Relaxed structures from a DFT study of an adlayer of MeCp on Ir(211)

They can include metastable forms and reference structures, such as a clean host or a free molecule. Learned potentials proposed many of the starting structures, and made any amorphous part.

A slab (C6H7Ir120), relaxed in rev-vdW-DF2 with the first 60 atoms held:
133
Lattice="13.643 0 0 -2.7286 13.3674 0 0 0 27.5" pbc="T T F"
Ir 6.822 0 6
Ir -0.273 1.337 6
Ir 6.276 2.674 6
Ir -0.819 4.01 6
Ir 5.73 5.347 6
Ir -1.364 6.684 6
Ir 5.184 8.02 6
Ir -1.91 9.357 6
Ir 4.639 10.694 6
Ir -2.456 12.031 6
Ir 2.183 0.446 6.788
Ir 8.732 1.782 6.788
Ir 1.637 3.119 6.788
Ir 8.186 4.456 6.788
Ir 1.091 5.792 6.788
Ir 7.64 7.129 6.788
Ir 0.546 8.466 6.788
Ir 7.094 9.803 6.788
Ir 0 11.139 6.788
Ir 6.549 12.476 6.788
Ir 11.187 0.891 7.575
Ir 4.093 2.228 7.575
Ir 10.642 3.565 7.575
Ir 3.547 4.901 7.575
Ir 10.096 6.238 7.575
Ir 3.002 7.575 7.575
Ir 9.55 8.912 7.575
Ir 2.456 10.248 7.575
Ir 9.004 11.585 7.575
Ir 1.91 12.922 7.575
Ir 0 0 8.363
Ir 6.549 1.337 8.363
Ir -0.546 2.674 8.363
Ir 6.003 4.01 8.363
Ir -1.091 5.347 8.363
Ir 5.457 6.684 8.363
Ir -1.637 8.02 8.363
Ir 4.912 9.357 8.363
Ir -2.183 10.694 8.363
Ir 4.366 12.031 8.363
Ir 9.004 0.446 9.151
Ir 1.91 1.782 9.151
Ir 8.459 3.119 9.151
Ir 1.364 4.456 9.151
Ir 7.913 5.792 9.151
Ir 0.819 7.129 9.151
Ir 7.367 8.466 9.151
Ir 0.273 9.803 9.151
Ir 6.822 11.139 9.151
Ir -0.273 12.476 9.151
Ir 4.366 0.891 9.938
Ir 10.914 2.228 9.938
Ir 3.82 3.565 9.938
Ir 10.369 4.901 9.938
Ir 3.274 6.238 9.938
Ir 9.823 7.575 9.938
Ir 2.729 8.912 9.938
Ir 9.277 10.248 9.938
Ir 2.183 11.585 9.938
Ir 8.732 12.922 9.938
Ir 13.346 1.338 10.725
Ir 6.25 2.669 10.724
Ir 12.805 4.007 10.724
Ir 5.703 5.342 10.729
Ir 12.257 6.673 10.725
Ir 5.158 8.014 10.725
Ir 11.708 9.353 10.718
Ir 4.612 10.689 10.721
Ir 11.162 12.025 10.719
Ir 4.066 13.364 10.72
Ir -0.035 11.133 11.448
Ir 2.148 0.448 11.455
Ir 8.694 1.776 11.455
Ir 1.606 3.125 11.48
Ir 8.155 4.449 11.452
Ir 1.065 5.776 11.48
Ir 7.609 7.122 11.452
Ir 0.514 8.45 11.455
Ir 7.054 9.794 11.455
Ir 6.51 12.47 11.456
Ir 11.19 0.891 12.26
Ir 4.098 2.251 12.284
Ir 10.646 3.566 12.264
Ir 3.548 4.903 12.286
Ir 10.099 6.24 12.264
Ir 3.014 7.555 12.285
Ir 9.55 8.913 12.259
Ir 2.461 10.239 12.256
Ir 9.004 11.586 12.258
Ir 1.911 12.933 12.255
Ir 6.543 1.343 13.146
Ir 13.085 2.673 13.144
Ir 6.008 4.017 13.139
Ir 12.541 5.344 13.143
Ir 5.464 6.682 13.14
Ir 11.988 8.024 13.139
Ir 4.906 9.352 13.144
Ir 11.445 10.692 13.142
Ir 4.357 12.031 13.142
Ir 10.898 13.36 13.141
Ir 8.982 0.441 13.781
Ir 1.882 1.736 13.763
Ir 8.44 3.115 13.783
Ir 7.898 5.79 13.782
Ir 0.774 7.162 13.763
Ir 7.348 8.463 13.781
Ir 0.236 9.806 13.774
Ir 6.797 11.136 13.78
Ir -0.306 12.459 13.774
Ir 1.308 4.442 13.904
Ir 4.27 0.824 14.495
Ir 10.808 2.206 14.506
Ir 10.266 4.881 14.508
Ir 9.721 7.557 14.505
Ir 2.613 8.938 14.496
Ir 9.171 10.229 14.503
Ir 2.074 11.564 14.494
Ir 8.626 12.9 14.502
Ir 3.735 3.509 14.553
Ir 3.176 6.259 14.556
C 1.509 4.475 16.092
C 2.613 3.501 16.39
C 2.12 5.813 16.384
H 0.506 4.262 16.483
C 3.526 5.652 16.645
C 3.841 4.207 16.669
H 1.52 6.651 16.741
H 2.403 2.495 16.756
H 5.964 4.119 17.03
H 4.157 6.385 17.152
H 5.111 2.582 17.306
C 5.032 3.672 17.408
H 4.949 3.92 18.481

A slab (C6H7Ir120), relaxed in rev-vdW-DF2 with the first 60 atoms held:
133
Lattice="13.643 0 0 -2.7286 13.3674 0 0 0 27.5" pbc="T T F"
Ir 6.822 0 6
Ir -0.273 1.337 6
Ir 6.276 2.674 6
Ir -0.819 4.01 6
Ir 5.73 5.347 6
Ir -1.364 6.684 6
Ir 5.184 8.02 6
Ir -1.91 9.357 6
Ir 4.639 10.694 6
Ir -2.456 12.031 6
Ir 2.183 0.446 6.788
Ir 8.732 1.782 6.788
Ir 1.637 3.119 6.788
Ir 8.186 4.456 6.788
Ir 1.091 5.792 6.788
Ir 7.64 7.129 6.788
Ir 0.546 8.466 6.788
Ir 7.094 9.803 6.788
Ir 0 11.139 6.788
Ir 6.549 12.476 6.788
Ir 11.187 0.891 7.575
Ir 4.093 2.228 7.575
Ir 10.642 3.565 7.575
Ir 3.547 4.901 7.575
Ir 10.096 6.238 7.575
Ir 3.002 7.575 7.575
Ir 9.55 8.912 7.575
Ir 2.456 10.248 7.575
Ir 9.004 11.585 7.575
Ir 1.91 12.922 7.575
Ir 0 0 8.363
Ir 6.549 1.337 8.363
Ir -0.546 2.674 8.363
Ir 6.003 4.01 8.363
Ir -1.091 5.347 8.363
Ir 5.457 6.684 8.363
Ir -1.637 8.02 8.363
Ir 4.912 9.357 8.363
Ir -2.183 10.694 8.363
Ir 4.366 12.031 8.363
Ir 9.004 0.446 9.151
Ir 1.91 1.782 9.151
Ir 8.459 3.119 9.151
Ir 1.364 4.456 9.151
Ir 7.913 5.792 9.151
Ir 0.819 7.129 9.151
Ir 7.367 8.466 9.151
Ir 0.273 9.803 9.151
Ir 6.822 11.139 9.151
Ir -0.273 12.476 9.151
Ir 4.366 0.891 9.938
Ir 10.914 2.228 9.938
Ir 3.82 3.565 9.938
Ir 10.369 4.901 9.938
Ir 3.274 6.238 9.938
Ir 9.823 7.575 9.938
Ir 2.729 8.912 9.938
Ir 9.277 10.248 9.938
Ir 2.183 11.585 9.938
Ir 8.732 12.922 9.938
Ir 13.342 1.332 10.721
Ir 6.251 2.667 10.72
Ir 12.797 4.005 10.72
Ir 5.706 5.344 10.72
Ir 12.252 6.673 10.717
Ir 5.16 8.017 10.722
Ir 11.704 9.352 10.725
Ir 4.615 10.688 10.72
Ir 11.157 12.03 10.718
Ir 4.067 13.364 10.72
Ir 2.144 0.439 11.455
Ir 8.697 1.775 11.453
Ir 1.599 3.111 11.455
Ir 8.153 4.453 11.454
Ir 1.056 5.785 11.454
Ir 7.611 7.126 11.456
Ir 0.51 8.46 11.458
Ir 7.067 9.795 11.456
Ir -0.037 11.131 11.458
Ir 6.517 12.466 11.454
Ir 11.193 0.882 12.261
Ir 4.097 2.23 12.26
Ir 10.643 3.576 12.261
Ir 3.551 4.902 12.259
Ir 10.093 6.262 12.29
Ir 3.004 7.576 12.259
Ir 9.554 8.913 12.303
Ir 2.461 10.251 12.258
Ir 9.01 11.563 12.291
Ir 1.913 12.923 12.259
Ir 6.539 1.337 13.144
Ir 13.09 2.673 13.139
Ir 5.996 4.012 13.142
Ir 12.548 5.35 13.145
Ir 5.449 6.679 13.147
Ir 12.006 8.014 13.105
Ir 4.901 9.361 13.149
Ir 11.457 10.702 13.105
Ir 4.359 12.03 13.142
Ir 10.912 13.366 13.144
Ir 8.974 0.446 13.777
Ir 1.889 1.779 13.781
Ir 8.431 3.108 13.777
Ir 1.342 4.453 13.781
Ir 7.894 5.781 13.778
Ir 0.803 7.124 13.783
Ir 7.31 8.456 13.756
Ir 0.254 9.799 13.794
Ir 6.797 11.144 13.779
Ir -0.289 12.477 13.783
Ir 4.263 0.873 14.502
Ir 10.805 2.207 14.497
Ir 3.716 3.544 14.501
Ir 10.267 4.845 14.502
Ir 3.172 6.216 14.503
Ir 2.631 8.889 14.503
Ir 2.085 11.569 14.503
Ir 8.615 12.935 14.502
Ir 9.754 7.539 14.598
Ir 9.199 10.256 14.598
H -0.76 9.607 15.797
C 8.96 8.031 16.564
C 8.663 9.495 16.564
C 10.397 7.886 16.663
C 10.985 9.205 16.686
C 9.929 10.189 16.662
C -1.227 9.495 16.823
H 8.243 7.295 16.924
H 7.715 9.893 16.926
H 10.928 7.005 17.025
H 10.074 11.207 17.023
H -0.675 8.677 17.305
H -1.039 10.452 17.329

A slab (C6H7Ir120), relaxed in rev-vdW-DF2 with the first 60 atoms held:
133
Lattice="13.643 0 0 -2.7286 13.3674 0 0 0 27.5" pbc="T T F"
Ir 6.822 0 6
Ir -0.273 1.337 6
Ir 6.276 2.674 6
Ir -0.819 4.01 6
Ir 5.73 5.347 6
Ir -1.364 6.684 6
Ir 5.184 8.02 6
Ir -1.91 9.357 6
Ir 4.639 10.694 6
Ir -2.456 12.031 6
Ir 2.183 0.446 6.788
Ir 8.732 1.782 6.788
Ir 1.637 3.119 6.788
Ir 8.186 4.456 6.788
Ir 1.091 5.792 6.788
Ir 7.64 7.129 6.788
Ir 0.546 8.466 6.788
Ir 7.094 9.803 6.788
Ir 0 11.139 6.788
Ir 6.549 12.476 6.788
Ir 11.187 0.891 7.575
Ir 4.093 2.228 7.575
Ir 10.642 3.565 7.575
Ir 3.547 4.901 7.575
Ir 10.096 6.238 7.575
Ir 3.002 7.575 7.575
Ir 9.55 8.912 7.575
Ir 2.456 10.248 7.575
Ir 9.004 11.585 7.575
Ir 1.91 12.922 7.575
Ir 0 0 8.363
Ir 6.549 1.337 8.363
Ir -0.546 2.674 8.363
Ir 6.003 4.01 8.363
Ir -1.091 5.347 8.363
Ir 5.457 6.684 8.363
Ir -1.637 8.02 8.363
Ir 4.912 9.357 8.363
Ir -2.183 10.694 8.363
Ir 4.366 12.031 8.363
Ir 9.004 0.446 9.151
Ir 1.91 1.782 9.151
Ir 8.459 3.119 9.151
Ir 1.364 4.456 9.151
Ir 7.913 5.792 9.151
Ir 0.819 7.129 9.151
Ir 7.367 8.466 9.151
Ir 0.273 9.803 9.151
Ir 6.822 11.139 9.151
Ir -0.273 12.476 9.151
Ir 4.366 0.891 9.938
Ir 10.914 2.228 9.938
Ir 3.82 3.565 9.938
Ir 10.369 4.901 9.938
Ir 3.274 6.238 9.938
Ir 9.823 7.575 9.938
Ir 2.729 8.912 9.938
Ir 9.277 10.248 9.938
Ir 2.183 11.585 9.938
Ir 8.732 12.922 9.938
Ir 13.344 1.331 10.721
Ir 6.251 2.669 10.719
Ir 12.798 4.006 10.72
Ir 5.706 5.348 10.725
Ir 12.253 6.679 10.724
Ir 5.165 8.017 10.723
Ir 11.706 9.352 10.73
Ir 4.617 10.684 10.725
Ir 11.161 12.025 10.725
Ir 4.068 13.363 10.718
Ir 8.697 1.776 11.447
Ir 2.142 0.437 11.455
Ir 1.599 3.112 11.456
Ir 8.151 4.459 11.455
Ir 1.055 5.787 11.455
Ir 7.609 7.135 11.48
Ir 0.516 8.46 11.451
Ir 7.068 9.786 11.479
Ir -0.032 11.132 11.452
Ir 6.517 12.461 11.453
Ir 11.193 0.881 12.256
Ir 4.093 2.228 12.258
Ir 10.643 3.575 12.255
Ir 3.55 4.902 12.26
Ir 10.1 6.262 12.284
Ir 3.006 7.576 12.264
Ir 9.55 8.912 12.287
Ir 2.459 10.25 12.264
Ir 9.02 11.562 12.286
Ir 1.91 12.923 12.259
Ir 6.534 1.335 13.142
Ir 13.089 2.673 13.142
Ir 5.987 4.003 13.141
Ir 12.546 5.353 13.144
Ir 5.446 6.683 13.144
Ir -1.631 8.028 13.139
Ir 4.9 9.354 13.142
Ir -2.178 10.693 13.141
Ir 4.347 12.035 13.139
Ir 10.91 13.362 13.144
Ir 8.968 0.448 13.772
Ir 1.886 1.779 13.78
Ir 8.427 3.103 13.773
Ir 1.343 4.452 13.781
Ir 7.886 5.747 13.762
Ir 0.801 7.126 13.783
Ir 0.258 9.8 13.782
Ir 6.777 11.171 13.758
Ir -0.292 12.473 13.782
Ir 7.311 8.457 13.907
Ir 4.26 0.872 14.503
Ir 10.806 2.206 14.494
Ir 3.715 3.543 14.502
Ir 10.274 4.833 14.495
Ir 3.169 6.216 14.506
Ir 2.626 8.891 14.508
Ir 2.082 11.567 14.505
Ir 8.617 12.947 14.496
Ir 9.743 7.519 14.553
Ir 9.169 10.268 14.569
C 7.519 8.489 16.096
C 8.612 7.503 16.384
C 8.123 9.832 16.422
H 6.514 8.277 16.486
H 6.346 11.069 16.526
C 9.838 8.211 16.647
H 8.396 6.495 16.741
C 9.538 9.652 16.654
H 10.715 7.79 17.14
C 7.286 10.895 17.076
H 7.822 11.854 17.147
H 10.174 10.378 17.162
H 7.022 10.57 18.099

A slab (C6H7Ir120), relaxed in rev-vdW-DF2 with the first 60 atoms held:
133
Lattice="13.643 0 0 -2.7286 13.3674 0 0 0 27.5" pbc="T T F"
Ir 6.822 0 6
Ir -0.273 1.337 6
Ir 6.276 2.674 6
Ir -0.819 4.01 6
Ir 5.73 5.347 6
Ir -1.364 6.684 6
Ir 5.184 8.02 6
Ir -1.91 9.357 6
Ir 4.639 10.694 6
Ir -2.456 12.031 6
Ir 2.183 0.446 6.788
Ir 8.732 1.782 6.788
Ir 1.637 3.119 6.788
Ir 8.186 4.456 6.788
Ir 1.091 5.792 6.788
Ir 7.64 7.129 6.788
Ir 0.546 8.466 6.788
Ir 7.094 9.803 6.788
Ir 0 11.139 6.788
Ir 6.549 12.476 6.788
Ir 11.187 0.891 7.575
Ir 4.093 2.228 7.575
Ir 10.642 3.565 7.575
Ir 3.547 4.901 7.575
Ir 10.096 6.238 7.575
Ir 3.002 7.575 7.575
Ir 9.55 8.912 7.575
Ir 2.456 10.248 7.575
Ir 9.004 11.585 7.575
Ir 1.91 12.922 7.575
Ir 0 0 8.363
Ir 6.549 1.337 8.363
Ir -0.546 2.674 8.363
Ir 6.003 4.01 8.363
Ir -1.091 5.347 8.363
Ir 5.457 6.684 8.363
Ir -1.637 8.02 8.363
Ir 4.912 9.357 8.363
Ir -2.183 10.694 8.363
Ir 4.366 12.031 8.363
Ir 9.004 0.446 9.151
Ir 1.91 1.782 9.151
Ir 8.459 3.119 9.151
Ir 1.364 4.456 9.151
Ir 7.913 5.792 9.151
Ir 0.819 7.129 9.151
Ir 7.367 8.466 9.151
Ir 0.273 9.803 9.151
Ir 6.822 11.139 9.151
Ir -0.273 12.476 9.151
Ir 4.366 0.891 9.938
Ir 10.914 2.228 9.938
Ir 3.82 3.565 9.938
Ir 10.369 4.901 9.938
Ir 3.274 6.238 9.938
Ir 9.823 7.575 9.938
Ir 2.729 8.912 9.938
Ir 9.277 10.248 9.938
Ir 2.183 11.585 9.938
Ir 8.732 12.922 9.938
Ir 13.342 1.332 10.721
Ir 6.251 2.668 10.72
Ir 12.797 4.005 10.72
Ir 5.705 5.344 10.72
Ir 12.251 6.675 10.721
Ir 5.16 8.016 10.723
Ir 11.704 9.351 10.723
Ir 4.614 10.688 10.72
Ir 11.157 12.028 10.722
Ir 4.068 13.363 10.721
Ir 2.143 0.438 11.456
Ir 8.696 1.775 11.453
Ir 1.598 3.111 11.455
Ir 8.151 4.452 11.453
Ir 1.054 5.785 11.456
Ir 7.613 7.124 11.456
Ir 0.511 8.459 11.456
Ir 7.067 9.798 11.457
Ir -0.037 11.132 11.455
Ir 6.516 12.467 11.453
Ir 11.191 0.879 12.26
Ir 4.096 2.23 12.259
Ir 10.641 3.578 12.26
Ir 3.55 4.903 12.259
Ir 10.092 6.262 12.296
Ir 3.005 7.576 12.261
Ir 9.55 8.912 12.287
Ir 2.46 10.25 12.26
Ir 9.01 11.562 12.297
Ir 1.913 12.923 12.259
Ir 13.638 0.001 13.145
Ir 6.536 1.335 13.146
Ir 13.088 2.672 13.14
Ir 5.991 4.007 13.138
Ir 12.548 5.348 13.146
Ir -1.633 8.02 13.12
Ir -2.18 10.698 13.119
Ir 4.352 12.031 13.138
Ir 5.451 6.68 13.151
Ir 4.904 9.361 13.151
Ir 8.971 0.443 13.777
Ir 1.887 1.779 13.782
Ir 8.427 3.11 13.777
Ir 1.341 4.452 13.782
Ir 7.888 5.775 13.78
Ir 0.801 7.125 13.782
Ir 7.306 8.454 13.757
Ir 0.257 9.8 13.781
Ir 6.789 11.148 13.781
Ir -0.291 12.473 13.782
Ir 4.26 0.872 14.503
Ir 10.803 2.206 14.497
Ir 3.713 3.545 14.502
Ir 10.266 4.839 14.502
Ir 3.171 6.217 14.502
Ir 2.626 8.891 14.504
Ir 2.079 11.565 14.504
Ir 8.612 12.941 14.503
Ir 9.775 7.552 14.575
Ir 9.223 10.252 14.575
C 10.675 8.385 16.374
C 10.38 9.844 16.374
H 11.679 7.992 16.537
H 11.152 10.596 16.535
C 9.449 7.7 16.734
C 8.984 9.998 16.737
H 6.667 7.42 16.896
C 8.407 8.686 16.873
H 6.312 9.175 16.895
H 9.369 6.698 17.155
H 8.521 10.891 17.155
C 7.002 8.402 17.261
H 6.934 8.389 18.364

A slab (C6H7Ir120), relaxed in rev-vdW-DF2 with the first 60 atoms held:
133
Lattice="13.643 0 0 -2.7286 13.3674 0 0 0 27.5" pbc="T T F"
Ir 6.822 0 6
Ir -0.273 1.337 6
Ir 6.276 2.674 6
Ir -0.819 4.01 6
Ir 5.73 5.347 6
Ir -1.364 6.684 6
Ir 5.184 8.02 6
Ir -1.91 9.357 6
Ir 4.639 10.694 6
Ir -2.456 12.031 6
Ir 2.183 0.446 6.788
Ir 8.732 1.782 6.788
Ir 1.637 3.119 6.788
Ir 8.186 4.456 6.788
Ir 1.091 5.792 6.788
Ir 7.64 7.129 6.788
Ir 0.546 8.466 6.788
Ir 7.094 9.803 6.788
Ir 0 11.139 6.788
Ir 6.549 12.476 6.788
Ir 11.187 0.891 7.575
Ir 4.093 2.228 7.575
Ir 10.642 3.565 7.575
Ir 3.547 4.901 7.575
Ir 10.096 6.238 7.575
Ir 3.002 7.575 7.575
Ir 9.55 8.912 7.575
Ir 2.456 10.248 7.575
Ir 9.004 11.585 7.575
Ir 1.91 12.922 7.575
Ir 0 0 8.363
Ir 6.549 1.337 8.363
Ir -0.546 2.674 8.363
Ir 6.003 4.01 8.363
Ir -1.091 5.347 8.363
Ir 5.457 6.684 8.363
Ir -1.637 8.02 8.363
Ir 4.912 9.357 8.363
Ir -2.183 10.694 8.363
Ir 4.366 12.031 8.363
Ir 9.004 0.446 9.151
Ir 1.91 1.782 9.151
Ir 8.459 3.119 9.151
Ir 1.364 4.456 9.151
Ir 7.913 5.792 9.151
Ir 0.819 7.129 9.151
Ir 7.367 8.466 9.151
Ir 0.273 9.803 9.151
Ir 6.822 11.139 9.151
Ir -0.273 12.476 9.151
Ir 4.366 0.891 9.938
Ir 10.914 2.228 9.938
Ir 3.82 3.565 9.938
Ir 10.369 4.901 9.938
Ir 3.274 6.238 9.938
Ir 9.823 7.575 9.938
Ir 2.729 8.912 9.938
Ir 9.277 10.248 9.938
Ir 2.183 11.585 9.938
Ir 8.732 12.922 9.938
Ir 13.342 1.332 10.722
Ir 6.252 2.667 10.72
Ir 12.795 4.008 10.721
Ir 5.705 5.343 10.72
Ir 12.25 6.679 10.722
Ir 5.16 8.015 10.72
Ir 11.705 9.352 10.72
Ir 4.613 10.69 10.72
Ir 11.158 12.021 10.723
Ir 4.069 13.363 10.722
Ir 2.147 0.438 11.458
Ir 8.705 1.776 11.456
Ir 1.603 3.113 11.452
Ir 8.154 4.445 11.455
Ir 1.052 5.785 11.456
Ir 7.605 7.122 11.454
Ir 0.507 8.458 11.455
Ir 7.062 9.8 11.454
Ir -0.038 11.132 11.456
Ir 6.52 12.471 11.456
Ir 11.19 0.892 12.281
Ir 4.099 2.228 12.259
Ir 10.647 3.543 12.294
Ir 3.551 4.901 12.26
Ir 10.101 6.226 12.262
Ir 3.006 7.576 12.26
Ir 9.549 8.925 12.263
Ir 2.458 10.248 12.259
Ir 8.996 11.621 12.307
Ir 1.915 12.922 12.26
Ir 0.007 0.001 13.108
Ir 6.544 1.336 13.15
Ir -0.542 2.678 13.114
Ir 5.992 4.009 13.138
Ir 12.546 5.346 13.145
Ir 5.446 6.68 13.146
Ir 11.997 8.019 13.139
Ir 4.897 9.35 13.137
Ir 11.457 10.695 13.146
Ir 4.358 12.022 13.149
Ir 8.951 0.432 13.751
Ir 1.899 1.783 13.781
Ir 8.426 3.124 13.783
Ir 1.346 4.451 13.781
Ir 7.884 5.787 13.778
Ir 0.797 7.126 13.782
Ir 7.335 8.453 13.777
Ir 0.249 9.799 13.782
Ir 6.798 11.12 13.776
Ir -0.287 12.471 13.783
Ir 4.266 0.87 14.504
Ir 3.719 3.545 14.504
Ir 10.253 4.908 14.506
Ir 3.17 6.217 14.503
Ir 9.712 7.55 14.498
Ir 2.622 8.891 14.502
Ir 9.174 10.179 14.502
Ir 2.082 11.562 14.502
Ir 10.85 2.214 14.567
Ir 8.68 12.88 14.632
H 0.05 0.407 16.246
C 12.613 0.526 16.302
C 11.939 1.846 16.378
C 10.535 1.569 16.606
H 5.522 13.184 16.593
C 10.388 0.089 16.695
H 12.472 2.743 16.697
C 8.972 12.874 16.753
H 6.433 11.707 16.995
H 9.839 2.227 17.129
C 6.396 12.796 17.138
H 9.23 11.901 17.169
H 6.237 13.003 18.212

A slab (C12H14Ir120), relaxed in rev-vdW-DF2 with the first 60 atoms held:
146
Lattice="13.643 0 0 -2.7286 13.3674 0 0 0 27.5" pbc="T T F"
Ir 6.822 0 6
Ir -0.273 1.337 6
Ir 6.276 2.674 6
Ir -0.819 4.01 6
Ir 5.73 5.347 6
Ir -1.364 6.684 6
Ir 5.184 8.02 6
Ir -1.91 9.357 6
Ir 4.639 10.694 6
Ir -2.456 12.031 6
Ir 2.183 0.446 6.788
Ir 8.732 1.782 6.788
Ir 1.637 3.119 6.788
Ir 8.186 4.456 6.788
Ir 1.091 5.792 6.788
Ir 7.64 7.129 6.788
Ir 0.546 8.466 6.788
Ir 7.094 9.803 6.788
Ir 0 11.139 6.788
Ir 6.549 12.476 6.788
Ir 11.187 0.891 7.575
Ir 4.093 2.228 7.575
Ir 10.642 3.565 7.575
Ir 3.547 4.901 7.575
Ir 10.096 6.238 7.575
Ir 3.002 7.575 7.575
Ir 9.55 8.912 7.575
Ir 2.456 10.248 7.575
Ir 9.004 11.585 7.575
Ir 1.91 12.922 7.575
Ir 0 0 8.363
Ir 6.549 1.337 8.363
Ir -0.546 2.674 8.363
Ir 6.003 4.01 8.363
Ir -1.091 5.347 8.363
Ir 5.457 6.684 8.363
Ir -1.637 8.02 8.363
Ir 4.912 9.357 8.363
Ir -2.183 10.694 8.363
Ir 4.366 12.031 8.363
Ir 9.004 0.446 9.151
Ir 1.91 1.782 9.151
Ir 8.459 3.119 9.151
Ir 1.364 4.456 9.151
Ir 7.913 5.792 9.151
Ir 0.819 7.129 9.151
Ir 7.367 8.466 9.151
Ir 0.273 9.803 9.151
Ir 6.822 11.139 9.151
Ir -0.273 12.476 9.151
Ir 4.366 0.891 9.938
Ir 10.914 2.228 9.938
Ir 3.82 3.565 9.938
Ir 10.369 4.901 9.938
Ir 3.274 6.238 9.938
Ir 9.823 7.575 9.938
Ir 2.729 8.912 9.938
Ir 9.277 10.248 9.938
Ir 2.183 11.585 9.938
Ir 8.732 12.922 9.938
Ir 13.346 1.327 10.732
Ir 6.252 2.663 10.729
Ir 12.799 4.005 10.72
Ir 5.704 5.342 10.717
Ir 12.253 6.678 10.717
Ir 5.159 8.016 10.717
Ir 11.708 9.36 10.723
Ir 4.615 10.695 10.726
Ir 11.168 12.028 10.726
Ir 4.072 13.364 10.73
Ir 1.054 5.783 11.448
Ir 7.604 7.124 11.45
Ir 2.164 0.429 11.478
Ir 8.711 1.765 11.477
Ir 1.613 3.102 11.452
Ir 8.15 4.439 11.455
Ir 0.509 8.468 11.456
Ir 7.06 9.807 11.456
Ir -0.03 11.146 11.48
Ir 6.526 12.483 11.478
Ir 3 7.584 12.25
Ir 11.189 0.893 12.29
Ir 4.107 2.204 12.292
Ir 10.652 3.545 12.281
Ir 3.549 4.89 12.253
Ir 10.098 6.229 12.25
Ir 9.551 8.922 12.253
Ir 2.461 10.269 12.281
Ir 9.01 11.612 12.289
Ir 1.913 12.921 12.289
Ir 0.004 0.007 13.137
Ir 6.554 1.333 13.134
Ir -0.546 2.677 13.132
Ir 5.988 4.01 13.138
Ir 12.541 5.34 13.141
Ir 5.442 6.682 13.139
Ir 11.989 8.013 13.139
Ir 4.899 9.355 13.142
Ir 11.45 10.699 13.145
Ir 4.369 12.036 13.133
Ir 1.876 1.815 13.765
Ir 8.417 3.155 13.762
Ir 1.332 4.459 13.775
Ir 7.875 5.798 13.774
Ir 0.785 7.112 13.773
Ir 7.335 8.45 13.775
Ir 0.246 9.753 13.761
Ir 6.799 11.095 13.767
Ir 8.951 0.435 13.912
Ir -0.326 12.465 13.907
Ir 3.711 3.592 14.5
Ir 10.254 4.932 14.494
Ir 3.167 6.217 14.493
Ir 9.716 7.555 14.492
Ir 2.635 8.841 14.492
Ir 9.182 10.182 14.498
Ir 4.277 0.909 14.569
Ir 10.821 2.257 14.556
Ir 2.1 11.521 14.555
Ir 8.652 12.869 14.568
C 9.149 0.493 16.09
C -0.126 12.486 16.088
C 3.238 0.443 16.394
C 9.758 1.833 16.378
C 0.954 11.489 16.378
C 7.522 12.885 16.398
H 8.147 0.292 16.488
H -1.129 12.28 16.48
C 11.163 1.674 16.646
C 11.476 0.228 16.677
C 4.642 0.25 16.653
H 9.156 2.673 16.728
H 0.724 10.481 16.726
C 2.198 12.163 16.671
H 2.658 1.288 16.769
H 7.31 11.882 16.773
H 13.572 0.222 17.142
H 4.309 11.938 17.076
H 5.283 0.967 17.17
H 11.791 2.407 17.155
H 10.054 11.996 17.312
H 3.346 10.478 17.365
C 3.34 11.574 17.446
C 9.92 13.078 17.454
H 3.258 11.848 18.513
H 9.777 13.275 18.532
